Orthorhombic KRb3Cd2Cl4Br4 from first principles

KRb3Cd2Cl4Br4 was modelled from Rb2CdCl2Br2 (I4/mmm; itself a constructed crystal) by replacing 25% of the Rb by K in an ordered pattern.

How was it computed?
The geometry is from HSE06 (VASP, 450 eV cutoff) under symmetry constraints. Values from r2SCAN (VASP) and the machine-learned potential PET-OMAD-S+D3(BJ) follow a separate relaxation.

Computing times, on virtual CPUs of a shared Intel Xeon server
Method | k-points | One run
HSE06 (VASP) | 2×2×2 | 4.9 min on 8 CPUs
r2SCAN (VASP) | 4×4×4 | 3.7 min on 6 CPUs
MS1 (VASP) | 4×4×4 | 2.6 min on 8 CPUs
HSEsol (VASP) | 2×2×2 | 2.7 min on 12 CPUs
PET-OMAD-S+D3(BJ) | n/a | under 1 s on 1 CPU
One run is the wall time to compute the 14-atom cell from scratch, at fixed geometry with those k-points, plus any analysis of its bands, orbitals and charges, which differs between methods. Semilocal runs correct the energies, forces and stresses of HSE06 (VASP) for a coarse k-mesh, and a single run's time leaves them out.

The formation energy's elemental references include the Br2 molecule. The HSE06 k-mesh is coarse, which can put its gap about 0.05 eV off.

Where are the atoms?
The crystal is orthorhombic (Amm2). Its primitive cell in POSCAR format:
KRb3Cd2Cl4Br4
1.0
-5.2853 5.2853 0
-5.2849 -5.2849 0
2.6424 2.6424 8.455
Cl Br K Rb Cd
4 4 1 3 2
Direct
0.7521 0.2504 0.9978
0.2479 0.7474 0.9978
0.2479 0.2504 0.9978
0.7521 0.7474 0.9978
0 0.1635 0.327
0.5 0.6607 0.3214
0.5 0.3383 0.6766
0 0.8389 0.6778
0 0.3673 0.7346
0.5 0.864 0.728
0.5 0.1352 0.2703
0 0.6361 0.2722
0 0.0009 0.0019
0.5 0.4995 0.9989

What is known of its stability?
At 0 K, PET-OMAD-S+D3(BJ) finds a vibration that is very soft or unstable.

What does the calculation predict?
Property | HSE06 | r2SCAN | PET-OMAD-S+D3(BJ)
Band gap (eV) | 4.06 | 3.42 | n/a
Formation energy (eV/atom) | −1.647 | −1.804 | −1.671
Volume per atom (Å³) | 33.74 | 33.00 | 30.60
Harmonic-mean electron mass (m_e) | n/a | 0.463 | n/a

In HSE06 the gap is direct in this ordered cell; the valence edge is mainly Br p; the conduction edge is mainly Cd s.